Relaxed structures: amorphous Ge31Te50Se19

A learned potential made each cell by melting and quenching, and DFT then relaxed it at 0 K.

A cell of the glass, with its volume free (31 Ge, 19 Se and 50 Te atoms), relaxed in r2SCAN+rVV10:
100
Lattice="14.8473 0 0 0 14.8473 0 0 0 14.8473" pbc="T T T"
Te 7.458 1.433 0.07
Se 4.62 4.726 0.167
Se 1.237 14.748 0.189
Te 6.384 7.993 0.29
Te 13.596 14.535 0.749
Se 13.393 10.557 0.957
Te 2.201 7.576 1.212
Te 12.316 6.097 1.269
Te 10.683 2.138 1.549
Te 0.174 3.512 1.627
Ge 10.006 7.458 1.661
Te 2.33 11.304 1.749
Se 6.297 12.222 1.672
Ge 11.272 10.691 2.102
Ge 4.635 7.588 2.161
Ge 6.158 3.539 2.26
Te 4.034 1.763 2.47
Ge 13.114 1.613 2.658
Te 6.895 14.322 3.026
Ge 0.637 9.532 3.093
Ge 4.562 11.341 3.084
Te 11.255 13.062 3.136
Te 8.81 5.726 3.411
Ge 1.999 2.93 3.508
Ge 1.508 13.41 3.476
Ge 9.569 3.235 3.616
Se 10.826 8.917 3.564
Te 5.091 5.594 3.914
Se 5.147 9.169 3.891
Ge 8.89 13.15 4.236
Se 7.496 2.323 4.362
Te 2.311 5.334 4.519
Se 14.683 11.815 4.504
Se 7.859 11.059 4.737
Se 0.651 1.451 4.859
Te 11.82 5.653 4.952
Te 3.843 12.83 5.067
Te 2.092 8.664 5.45
Te 11.237 3.047 5.665
Te 14.416 5.004 5.84
Se 9.256 14.646 6.073
Ge 1.53 11.332 6.238
Te 7.054 4.31 6.71
Se 11.122 11.233 6.802
Se 12.95 14.651 6.833
Te 3.992 2.685 6.87
Ge 0.24 7.367 6.861
Ge 8.808 10.622 6.861
Te 8.754 8.01 7.023
Ge 1.6 1.637 7.064
Te 5.409 0.38 7.386
Ge 10.922 13.52 7.35
Te 12.791 8.332 7.563
Se 1.791 14.237 7.867
Te 8.602 2.451 8.153
Se 4.811 8.941 8.364
Te 14.418 11.088 8.505
Ge 14.395 13.697 8.484
Te 14.733 2.951 8.594
Te 7.311 11.884 8.556
Ge 6.858 7.77 8.77
Se 6.367 5.451 9.005
Te 1.65 6.809 8.962
Te 12.399 6.184 9.209
Te 6.615 1.225 9.721
Te 2.204 11.267 9.689
Se 10.635 13.95 9.658
Te 9.365 4.425 10.064
Ge 9.152 12.211 10.337
Te 11.555 2.719 10.351
Ge 14.705 5.427 10.421
Ge 4.932 9.284 10.735
Te 10.404 9.901 10.668
Te 3.102 1.119 10.836
Ge 0.555 1.605 10.752
Se 7.201 8.531 11.03
Te 14.031 14.287 11.011
Te 3.602 3.773 11.334
Ge 0.85 8.915 11.307
Te 12.863 10.677 11.642
Te 4.725 11.686 11.679
Te 3.327 7.66 12.023
Ge 2.018 12.448 12.125
Te 10.036 6.5 12.385
Te 8.027 13.278 12.436
Ge 8.241 2.514 12.543
Te 14.552 3.043 12.731
Te 10.83 1.704 12.936
Te 14.717 6.825 12.977
Ge 6.057 5.934 13.338
Se 1.031 10.483 13.377
Te 10.482 13.657 13.605
Te 5.081 0.647 13.711
Ge 3.733 2.905 13.791
Ge 12.275 7.164 13.803
Ge 12.116 9.674 13.951
Te 8.616 4.751 14.094
Ge 3.273 9.451 14.228
Ge 1.407 2.231 14.509
Te 9.787 10.667 14.726

A cell of the glass, with its volume free (31 Ge, 19 Se and 50 Te atoms), relaxed in r2SCAN+rVV10:
100
Lattice="15.001 0 0 0 15.001 0 0 0 15.001" pbc="T T T"
Te 12.815 0.239 0.122
Ge 7.729 6.855 0.095
Te 2.661 3.389 0.217
Ge 11.69 6.098 0.828
Ge 3.406 1.07 1.133
Te 1.467 14.331 1.129
Te 2.343 10.342 1.323
Te 1.96 7.616 1.386
Te 9.816 7.84 1.375
Te 6.075 5.719 1.728
Se 13.31 9.807 1.932
Ge 10.316 2.657 2.246
Te 8.387 0.904 2.545
Se 10.95 13.263 2.572
Te 13.23 5.854 2.999
Ge 0.354 10.478 2.968
Se 12.384 1.952 3.146
Te 7.478 10.813 3.188
Ge 12.488 11.601 3.316
Se 9.335 4.416 3.536
Ge 3.673 1.567 3.552
Se 4.981 3.551 3.664
Se 14.6 12.54 3.904
Ge 2.248 7.548 3.986
Ge 9.498 12.155 4.147
Te 1.206 1.453 4.403
Se 4.549 7.801 4.517
Ge 8.112 7.393 4.644
Te 5.045 14.625 4.625
Ge 11.234 5.194 4.682
Te 1.437 5.198 4.796
Ge 12.821 8.16 4.824
Se 0.805 9.189 4.951
Ge 9.139 0.851 5.06
Se 11.191 10.699 5.089
Ge 11.539 1.563 5.341
Ge 4.405 5.138 5.56
Se 10.482 7.201 5.715
Te 7.573 9.795 5.799
Te 8.686 13.557 6.176
Te 13.17 14.738 6.227
Te 7.757 2.57 6.454
Ge 5.604 1.151 6.616
Te 12.138 3.758 6.621
Te 6.911 6.125 6.762
Ge 1.874 1.985 6.862
Ge 5.23 8.321 6.953
Se 4.063 2.903 7.243
Ge 0.817 5.966 7.244
Te 13.478 7.068 7.276
Te 3.114 11.187 7.634
Te 1.742 14.854 8.296
Te 0.472 3.611 8.363
Se 5.824 14.753 8.51
Te 10.137 1.188 8.641
Te 3.004 6.835 8.557
Se 9.782 9.398 8.647
Te 12.937 0.975 8.68
Te 12.609 11.859 8.686
Te 0.64 10.54 8.846
Te 9.559 5.298 9.354
Te 6.851 11.425 9.388
Ge 10.111 13.552 9.572
Ge 3.886 0.314 9.767
Ge 4.284 11.663 9.894
Te 6.54 3.37 10.106
Ge 8.982 7.74 10.1
Ge 2.007 8.747 10.261
Ge 13.745 13.643 10.383
Te 6.397 7.869 10.477
Ge 11.024 10.501 10.594
Te 13.229 8.937 10.711
Te 11.735 4.634 11.04
Te 1.175 5.121 11.137
Te 4.091 2.458 11.199
Te 7.819 13.29 11.235
Se 3.658 13.499 11.288
Se 3.719 9.923 11.437
Se 11.571 14.646 11.412
Ge 6.426 5.51 11.607
Te 0.517 1.156 11.918
Ge 12.098 7.05 12.108
Te 1.267 7.585 12.51
Te 9.852 8.321 12.527
Te 7.245 10.661 12.804
Te 14.473 3.616 12.852
Te 14.468 12.03 12.857
Se 4.477 5.596 12.961
Te 8.391 5.029 13.27
Ge 11.335 13.752 13.601
Ge 14.982 14.469 13.923
Te 11.932 11.294 13.974
Te 6.876 2.371 14.247
Se 13.325 6.817 14.209
Se 9.047 14.089 14.205
Te 6.157 8.853 14.682
Te 5.306 0.031 14.801
Ge 5.095 4.207 14.808
Te 11.135 3.672 14.982
Te 8.745 11.669 14.989

A cell of the glass, with its volume free (31 Ge, 19 Se and 50 Te atoms), relaxed in r2SCAN+rVV10:
100
Lattice="14.8941 0 0 0 14.8941 0 0 0 14.8941" pbc="T T T"
Ge 9.056 10.701 0.526
Ge 1.547 6.693 0.576
Ge 12.94 11.161 0.583
Ge 13.479 5.253 0.718
Te 4.822 12.08 0.73
Se 0.759 4.357 0.999
Se 9.339 6.476 1.126
Se 12.379 13.466 1.193
Se 11.148 9.712 1.319
Te 4.582 14.847 1.389
Ge 0.229 10.541 1.652
Ge 4.84 8.517 2.141
Te 14.451 1.473 2.374
Te 9.49 2.466 2.356
Te 8.474 14.306 2.428
Ge 10.323 4.931 2.687
Te 3.292 6.471 2.678
Te 7.623 11.193 2.729
Te 4.86 2.897 2.805
Ge 10.661 12.413 2.929
Te 1.283 12.547 2.924
Te 7.286 8.405 3.015
Ge 13.94 13.886 3.041
Te 12.741 5.585 3.193
Te 14.611 8.642 3.257
Se 3.641 10.115 3.421
Ge 7.338 2.801 3.832
Te 4.501 14.056 4.107
Ge 1.052 1.952 4.435
Te 6.824 5.274 4.41
Ge 2.166 8.361 4.448
Ge 3.529 1.498 4.591
Se 0.868 4.278 4.895
Te 12.366 13.271 5.024
Se 11.719 2.225 5.153
Te 9.471 5.623 5.166
Te 10.992 9.28 5.374
Se 7.829 1.712 5.905
Se 0.241 0.693 6.281
Ge 9.772 3.095 6.25
Te 14.64 11.528 6.425
Te 3.892 6.358 6.551
Se 9.039 12.43 6.647
Ge 2.368 4.287 6.75
Se 6.902 9.169 6.674
Te 14.404 7.465 6.905
Ge 13.174 1.868 7.036
Ge 9.076 10.061 6.971
Te 3.895 2.167 7.052
Ge 12.948 9.627 7.106
Te 2.129 10.372 7.681
Ge 5.967 5.075 7.798
Te 5.357 13.124 7.84
Te 12.095 5.785 7.854
Ge 6.714 7.452 8.395
Ge 13.741 3.871 8.468
Ge 7.842 12.964 8.636
Te 12.414 14.831 8.607
Te 10.211 3.616 8.692
Ge 1.727 7.697 8.738
Se 1.148 4.554 8.8
Te 8.862 0.434 9.236
Ge 9.614 9.663 9.301
Te 12.119 10.163 9.535
Te 9.041 7.182 9.613
Te 6.56 1.769 9.982
Se 14.892 12.636 10.04
Te 4.819 8.072 10.179
Ge 1.437 10.732 10.201
Te 4.434 13.994 10.246
Te 4.969 5.317 10.366
Te 1.333 1.107 10.585
Ge 13.617 1.142 10.592
Te 8.079 11.279 10.628
Se 13.037 3.456 10.751
Se 0.64 8.673 10.89
Te 3.657 11.385 11.553
Te 0.868 5.123 12.174
Ge 14.297 13.023 12.333
Se 12.724 14.825 12.437
Te 8.053 5.267 12.52
Te 11.551 7.292 12.55
Ge 6.803 1.28 12.565
Te 1.213 2.502 12.942
Te 12.972 10.885 12.918
Te 6.125 13.701 13.076
Te 3.109 6.181 13.361
Se 8.964 1.291 13.57
Te 4.976 2.848 13.609
Ge 10.223 5.577 13.943
Te 7.854 8.852 13.933
Ge 2.703 11.846 14.082
Se 9.799 12.514 14.056
Te 1.102 13.88 14.113
Te 13.773 7.547 14.32
Te 11.858 3.576 14.444
Te 5.127 8.923 14.385
Se 1.644 9.789 14.729
Ge 8.222 14.19 14.712
Te 6.744 4.541 14.877

A cell of the glass, with its volume free (31 Ge, 19 Se and 50 Te atoms), relaxed in r2SCAN+rVV10:
100
Lattice="14.8521 0 0 0 14.8521 0 0 0 14.8521" pbc="T T T"
Te 13.047 9.813 0.124
Te 2.182 10.722 0.226
Se 7.064 1.694 1.04
Ge 9.211 8.985 1.092
Se 9.761 11.291 1.157
Ge 12.465 7.384 1.275
Ge 9.447 1.732 1.375
Te 3.288 1.643 1.57
Ge 7.311 3.977 1.758
Te 1.388 3.72 1.973
Te 6.999 8.118 2.176
Te 4.42 13.568 2.297
Te 5.626 10.718 2.434
Ge 7.133 13.075 2.495
Te 14.693 6.979 2.587
Te 12.505 0.285 2.749
Se 10.701 8.046 2.715
Se 9.958 14.669 2.679
Te 9.725 3.894 2.823
Te 5.472 5.08 3.16
Se 13.348 11.679 3.415
Ge 4.25 2.815 3.69
Te 0.781 14.691 3.86
Te 12.499 2.712 4.2
Te 2.698 7.486 4.182
Te 2.204 10.158 4.242
Ge 7.275 10.297 4.651
Te 1.917 3.836 4.753
Ge 4.705 14.144 4.824
Ge 14.486 10.244 4.922
Te 13.463 7.83 5.039
Se 5.635 1.519 5.096
Ge 0.12 1.928 5.22
Ge 13.257 13.444 5.161
Te 7.016 13.036 5.349
Te 8.649 6.458 5.714
Se 5.525 9.243 5.994
Te 10.432 12.698 5.952
Te 8.809 2.127 6.256
Ge 9.671 10.103 6.285
Te 2.645 13.929 6.406
Ge 11.335 2.43 6.651
Ge 3.029 7.065 6.811
Ge 6.694 7.494 7.074
Te 14.351 11.626 7.109
Te 12.321 4.757 7.417
Se 5.003 5.814 7.367
Se 1.36 5.508 7.54
Te 11.9 8.938 7.501
Ge 10.5 6.674 7.564
Te 0.005 1.634 7.811
Ge 12.445 0.554 7.972
Te 2.962 9.261 8.22
Se 8.449 10.703 8.39
Ge 11.563 12.887 8.407
Te 4.43 13.218 8.469
Te 5.921 0.703 8.781
Te 8.456 3.173 8.843
Ge 7.727 8.57 9.07
Te 0.338 9.021 9.112
Ge 0.808 6.46 9.664
Te 9.309 13.983 9.781
Te 1.166 13.243 9.901
Te 9.496 6.885 9.987
Se 12.256 1.794 10.233
Te 2.793 2.475 10.189
Ge 9.808 1.559 10.522
Se 14.27 4.87 10.67
Te 3.127 6.156 10.849
Te 6.639 4.925 10.882
Te 6.103 8.669 11.066
Te 12.578 8.421 11.2
Te 13.547 12.571 11.17
Te 5.759 11.394 11.34
Ge 1.972 0.285 11.504
Te 6.214 0.667 11.536
Ge 4.988 3.003 11.66
Ge 13.097 0.151 11.912
Te 10.22 11.804 11.937
Ge 1.388 4.18 12.046
Te 1.754 9.953 12.375
Se 9.437 2.864 12.522
Se 0.174 1.293 12.772
Ge 11.142 9.683 13.032
Ge 2.658 7.479 13.072
Ge 14.385 8.586 13.051
Te 3.651 14.224 13.278
Ge 5.854 5.587 13.5
Se 9.48 8.089 13.737
Se 11.579 14.682 13.696
Se 4.32 3.754 13.84
Se 0.586 6.633 13.977
Te 6.432 11.426 14.014
Ge 10.914 2.048 14.228
Te 11.6 5.837 14.168
Ge 8.805 12.754 14.175
Te 13.031 3.491 14.743
Se 7.88 5.288 14.707
Te 4.681 7.74 14.691
Te 1.333 13.279 14.655

A cell of the glass, with its volume free (31 Ge, 19 Se and 50 Te atoms), relaxed in r2SCAN+rVV10:
100
Lattice="14.9273 0 0 0 14.9273 0 0 0 14.9273" pbc="T T T"
Ge 10.01 0.367 0.056
Ge 13.209 8.911 0.181
Te 12.531 1.24 0.285
Te 10.026 12.635 0.308
Te 2.572 6.622 0.364
Te 13.659 11.436 0.643
Te 1.435 3.599 0.755
Ge 11.984 5.476 0.861
Te 1.953 14.65 0.97
Ge 4.586 0.021 1.348
Te 4.768 2.721 1.393
Te 1.213 10.487 1.598
Se 7.54 10.318 1.669
Te 5.976 6.451 1.925
Te 13.863 7.187 1.978
Se 8.986 0.658 2.145
Te 12.121 3.081 2.316
Ge 9.222 3.079 2.399
Ge 1.791 12.785 2.768
Ge 6.271 8.823 3.007
Te 9.894 6.473 3.122
Te 0.91 3.999 3.441
Te 6.001 13.655 3.424
Te 3.8 9.598 3.518
Te 11.291 10.411 3.564
Ge 8.681 10.724 3.804
Se 0.075 14.052 3.838
Ge 4.81 3.02 3.957
Ge 4.736 5.483 4.024
Ge 3.894 12.219 4.052
Te 2.27 6.307 4.156
Se 6.982 2.387 4.731
Ge 11.262 8.096 4.718
Se 7.611 8.911 4.97
Te 10.251 4.694 5.196
Te 8.186 12.81 5.177
Te 13.498 6.865 5.272
Te 3.115 1.649 5.36
Se 0.16 10.692 5.606
Ge 7.75 4.303 5.926
Ge 14.419 12.968 5.873
Se 12.013 13.249 5.904
Se 9.955 1.22 6.145
Te 14.134 1.955 6.172
Te 5.963 6.188 6.191
Se 3.694 12.547 6.39
Ge 12.078 0.471 6.897
Se 10.437 8.208 7.006
Ge 2.045 10.921 7.058
Te 3.22 8.6 7.286
Te 0.753 5.778 7.649
Ge 12.318 6.834 7.597
Ge 4.333 0.979 7.694
Te 6.724 14.73 7.911
Te 0.556 14.143 7.97
Ge 8.616 1.53 8.09
Te 3.903 3.657 8.297
Ge 14.189 3.66 8.254
Se 7.961 3.796 8.255
Te 7.533 9.307 8.538
Te 11.707 4.447 8.569
Se 12.123 0.9 9.24
Te 14.242 7.472 9.249
Te 11.471 11.515 9.317
Te 1.042 11.741 9.298
Te 5.562 10.836 9.773
Ge 8.726 12.038 9.778
Te 5.421 5.403 9.881
Te 3.506 8.997 10.004
Te 3.246 14.905 10.133
Ge 2.651 2.477 10.397
Ge 11.765 13.826 10.445
Ge 9.222 1.364 10.493
Te 0.064 2.705 10.556
Ge 8.898 8.496 10.69
Se 11.297 8.456 10.652
Se 1.841 6.401 11.331
Se 9.543 14.042 11.389
Se 7.305 1.975 11.789
Se 10.865 2.497 11.798
Te 8.653 6.176 11.786
Ge 12.843 11.092 11.755
Ge 3.986 5.566 12.002
Se 13.33 13.556 12.12
Te 8.289 10.642 12.179
Ge 11.214 6.782 12.516
Te 2.82 12.044 12.659
Te 3.577 3.097 12.804
Te 2.061 14.663 12.753
Te 5.699 7.324 13.024
Se 14.454 8.548 13.072
Ge 10.71 11.04 13.225
Ge 9.089 2.161 13.408
Ge 0.734 6.539 13.478
Te 14.157 4.431 14.005
Te 5.878 14.494 14.03
Te 3.635 8.918 14.063
Te 4.97 11.955 14.522
Te 10.627 8.688 14.58
Te 8.713 4.207 14.853

A cell of the glass, with its volume free (31 Ge, 19 Se and 50 Te atoms), relaxed in r2SCAN+rVV10:
100
Lattice="14.8294 0 0 0 14.8294 0 0 0 14.8294" pbc="T T T"
Te 1.697 6.558 0.007
Se 13.762 9.311 0.228
Ge 7.438 11.048 0.283
Se 2.922 14.739 0.283
Te 6.977 0.244 0.618
Te 8.194 8.498 0.569
Se 14.165 13.131 0.558
Te 14.338 2.772 0.657
Ge 1.69 12.708 0.744
Se 5.118 11.464 0.816
Ge 11.895 3.559 1.126
Te 11.474 10.038 1.111
Te 4.063 3.22 1.538
Ge 5.761 5.275 1.46
Te 11.612 6.15 1.668
Te 8.002 3.919 1.776
Se 8.721 12.07 1.976
Te 1.967 5.609 2.693
Te 10.752 1.859 2.764
Te 1.443 8.413 3.006
Te 2.364 11.976 3.108
Ge 6.56 12.648 3.198
Te 4.914 6.802 3.426
Te 1.722 1.134 3.459
Ge 3.975 14.189 3.558
Te 11.576 12.796 3.894
Te 14.19 14.21 3.89
Te 7.591 7.376 4.019
Te 4.94 2.749 4.143
Ge 8.466 4.948 4.113
Ge 12.697 1.455 4.479
Te 14.146 9.121 4.483
Se 6.394 10.549 4.509
Te 13.928 3.722 4.866
Te 10.938 5.469 4.859
Se 10.298 9.393 4.92
Se 7.828 14.358 5.001
Ge 1.301 2.515 5.594
Te 3.095 4.418 5.662
Ge 8.396 10.5 5.782
Se 4.057 13.284 5.885
Te 7.695 3.528 6.117
Te 3.248 9.297 6.264
Ge 11.327 13.466 6.333
Ge 9.533 7.454 6.378
Te 0.832 10.63 6.528
Se 11.599 0.997 6.562
Ge 8.92 12.781 6.565
Ge 6.006 14.355 6.638
Ge 10.172 3.871 7.142
Te 0.739 5.908 7.367
Te 0.736 1.089 7.692
Te 5.204 1.677 7.841
Te 11.922 8.309 7.763
Te 7.64 9.208 7.923
Ge 5.495 10.923 7.887
Te 12.944 12.309 8.068
Ge 2.315 7.796 8.189
Se 7.234 13.119 8.327
Se 9.11 5.457 8.717
Te 10.796 10.702 8.838
Ge 3.038 0.576 8.898
Te 4.4 6.614 9.443
Te 2.747 12.894 9.385
Te 0.82 9.486 9.491
Te 11.847 2.889 9.616
Te 1.445 3.833 9.616
Te 12.601 7.138 10.205
Te 10.124 13.786 10.247
Ge 10.838 5.198 10.288
Se 4.937 10.557 10.289
Te 6.318 4.137 11.033
Ge 5.638 8.475 11.042
Ge 2.456 5.761 11.126
Te 2.876 1.799 11.191
Se 7.961 7.889 11.157
Te 8.191 0.855 11.554
Te 0.991 7.792 11.868
Ge 12.664 2.464 12.048
Se 12.725 11.452 12.033
Ge 2.354 13.755 12.001
Se 13.693 0.322 12.083
Se 4.826 13.469 12.177
Ge 11.822 13.682 12.174
Ge 7.615 5.872 12.425
Ge 9.997 5.18 12.627
Se 8.042 11.78 12.921
Te 14.401 4.099 13.112
Te 6.402 2.447 13.346
Te 3.456 4.844 13.391
Te 4.639 8.479 13.41
Te 1.98 11.014 13.546
Ge 8.547 14.049 13.541
Ge 10.206 9.308 13.603
Te 10.463 2.815 13.742
Te 11.673 6.905 13.727
Ge 14.216 11.307 13.871
Se 10.815 14.104 14.314
Ge 6.355 6.779 14.35
Ge 4.967 13.639 14.497
